Relaxed structures from a DFT study of the aqueous cleavage of the Sn-O bond of Sn(CH3)(OH)2-OSn(OH)2CH3 (a cluster model of a tin-oxo resist) by HCl; 3 further explicit waters, its parts already together

They can include metastable forms and fragments. Learned potentials proposed many of the starting structures.

The reactants' complex (2 C, 1 Cl, 17 H, 8 O and 2 Sn atoms, singlet), relaxed in B3LYP-D4 in a continuum of water:
30
pbc="F F F"
C 1.54 -2.194 3.043
Sn 0.488 -0.555 2.207
O -1.474 -0.318 2.681
O 1.318 1.223 2.582
O 0.22 -0.664 0.237
Sn -0.943 0.354 -1.022
C -2.693 -0.471 -1.883
O -0.159 2.154 -1.429
O 0.379 -0.411 -2.691
Cl -0.244 3.738 1.322
O 1.862 1.776 -3.164
O -2.032 1.337 0.71
O 1.663 -2.32 -1.285
H 1.579 -2.051 4.13
H 0.993 -3.109 2.782
H 2.548 -2.197 2.608
H -1.621 -0.061 3.606
H 0.813 1.971 2.189
H -2.95 0.136 -2.762
H -3.491 -0.438 -1.132
H -2.46 -1.503 -2.178
H -0.125 2.731 -0.631
H 0.908 -1.19 -2.364
H 1.041 0.283 -2.968
H 2.731 1.764 -2.733
H 1.233 2.118 -2.478
H -1.572 2.179 0.979
H -1.993 0.754 1.528
H 1.266 -3.204 -1.314
H 1.172 -1.832 -0.572

The products' complex (2 C, 1 Cl, 17 H, 8 O and 2 Sn atoms, singlet), relaxed in B3LYP-D4 in a continuum of water:
30
pbc="F F F"
C -2.258 -3.383 -1.33
Sn -0.746 -2.052 -0.653
O 0.984 -3.126 -0.677
O 0.005 -0.614 -1.897
O -0.53 -1.607 1.316
Sn 0.463 2.052 1.212
C 1.518 3.893 1.087
O -1.489 1.82 0.697
O 1.378 0.286 1.414
Cl -0.208 2.177 3.628
O 2.98 -1.082 -0.286
O -2.389 -0.371 -0.444
O 0.749 1.692 -1.019
H -1.79 -4.347 -1.567
H -3 -3.497 -0.528
H -2.726 -2.947 -2.223
H 1.744 -2.523 -0.529
H 0.809 -0.955 -2.323
H 2.377 3.828 1.768
H 0.833 4.688 1.409
H 1.845 4.045 0.051
H -2.06 1.979 1.467
H 0.69 -0.431 1.465
H -1.327 -1.194 1.684
H 2.443 -0.513 0.326
H 3.762 -1.332 0.229
H -2.787 -0.119 -1.292
H -2.036 0.481 -0.037
H 0.341 2.363 -1.59
H 0.425 0.786 -1.356

An intermediate (2 C, 1 Cl, 17 H, 8 O and 2 Sn atoms, singlet), relaxed in B3LYP-D4 in a continuum of water:
30
pbc="F F F"
C -1.49 -2.753 -1.669
Sn -0.532 -0.962 -1.055
O 1.456 -0.698 -0.998
O -0.203 -0.257 -3.213
O -0.533 -1.128 1.071
Sn 0.5 0.23 2.491
C -0.593 -0.484 4.176
O -0.059 1.787 1.338
O 2.105 -0.713 1.676
Cl 2.061 1.769 3.733
O 1.775 2.039 -0.767
O -1.545 0.765 -0.768
O 0.485 2.287 -3.144
H -1.974 -3.201 -0.791
H -2.229 -2.498 -2.44
H -0.72 -3.422 -2.074
H 1.789 -0.818 -0.074
H -0.978 -0.376 -3.786
H 0.102 -1.059 4.802
H -1.417 -1.115 3.821
H -0.97 0.39 4.724
H -0.701 1.493 0.647
H 2.927 -0.259 1.92
H -1.378 -1.45 1.424
H 1.18 2.11 0.016
H 1.792 1.063 -0.918
H 0.918 2.323 -2.248
H -1.522 1.337 -1.552
H 0.034 0.724 -3.256
H -0.282 2.876 -3.085
